Relaxed point defects in AlVO4 (P-1)

Each is one defect in a periodic cell, named by the atoms that it adds and removes. Nearby atoms may have rearranged, and its site needn't be the most stable one. Unless it was free, the lattice is the bulk crystal's, which may come from another functional.

One O vacancy (Al18O71V18, net moment 2 μB), relaxed in r2SCAN:
107
Lattice="2.292 6.0413 8.5699 8.0556 -7.5931 0.0028 -6.8887 16.7313 -8.5766" pbc="T T T"
O 0.277 10.063 -7.304
V 0.27 8.41 -7.073
O 2.014 7.825 -7.016
Al -4.238 15.504 -6.73
O -2.601 12.459 -6.369
V 2.139 5.602 -5.599
O -4.449 14.206 -5.421
Al -2.616 13.792 -5.042
O 0.748 6.211 -4.897
O -0.735 13.694 -4.882
O 2.545 4.206 -4.815
O 1.02 11.594 -4.813
O -2.869 12.529 -3.685
O -2.724 15.09 -3.674
O -1.301 7.471 -3.634
O -1.055 10.507 -3.596
Al 2.3 2.927 -3.476
Al 0.756 10.634 -3.27
O 4.158 2.51 -3.079
O 2.586 10.06 -3.149
V -2.459 11.139 -2.908
V -4.044 18.732 -2.929
O 0.639 8.981 -2.37
O 2.152 1.439 -2.249
V -0.858 8.01 -2.162
V -2.376 15.616 -2.16
O -0.938 16.653 -2.227
O 2.274 4.247 -2.135
O 0.831 11.785 -1.95
O 0.821 14.693 -1.854
O 3.917 -0.558 -1.807
Al 3.923 1.216 -1.777
O 2.378 7.004 -1.804
Al 2.396 8.776 -1.811
O -2.253 8.876 -1.475
O -3.801 16.483 -1.508
O -0.634 3.836 -1.18
O -0.542 6.693 -1.218
O -2.166 11.445 -1.197
O -2.107 14.294 -1.21
O -3.804 19.046 -1.196
V 3.995 -2.087 -1.051
V 2.447 5.487 -1.023
V 0.888 13.209 -1.021
O 5.463 -2.216 -0.259
O 3.888 2.119 -0.187
O 3.915 5.37 -0.237
O 2.315 9.673 -0.208
O 0.806 17.307 -0.173
Al -0.765 5.269 -0.033
Al -2.284 12.871 -0.013
O 2.448 13.309 0.016
Al -3.771 20.459 -0.026
Al 7.365 -5.285 0.094
Al 5.803 2.317 0.099
Al 4.249 9.907 0.085
O 2.736 -2.141 0.232
O 1.153 5.462 0.247
O 1.155 2.207 0.286
O -0.413 9.758 0.272
O -0.42 13.119 0.315
O -1.961 17.394 0.286
V 2.609 2.076 1.095
V 1.046 9.657 1.083
V -0.494 17.265 1.085
O 7.223 -3.875 1.281
O 5.59 0.909 1.298
O 5.674 3.74 1.254
O 4.026 8.493 1.267
O 4.137 11.32 1.252
O 7.283 -1.283 1.529
O 5.689 6.306 1.576
Al 1.079 6.35 1.85
O 2.716 0.554 1.853
O 1.117 8.139 1.863
Al -0.513 13.964 1.905
O -0.446 15.747 1.86
V 5.88 -0.431 2.22
O 2.767 3.314 2.212
V 4.293 7.173 2.226
O 1.2 10.914 2.186
O 4.441 -1.466 2.296
O 2.846 6.139 2.313
O 1.244 13.759 2.438
V 7.517 -3.693 3.002
V 5.932 3.991 2.99
O 0.854 5.006 3.13
O -0.719 12.639 3.185
Al 2.712 4.653 3.535
Al 1.165 12.239 3.541
O 6.257 0.05 3.742
O 6.374 2.591 3.738
O 4.56 4.612 3.712
O 4.707 7.685 3.727
O 2.413 3.39 4.882
O 2.568 5.954 4.897
O 0.928 10.988 4.888
O 4.237 1.406 4.955
O 2.724 8.977 4.951
Al 6.111 1.364 5.097
O 7.967 0.974 5.497
V 1.354 9.601 5.665
O 6.088 2.716 6.409
V 2.985 6.466 6.399
Al 7.739 -0.287 6.801
O 1.576 7.321 7.093
O 3.317 5.131 7.315
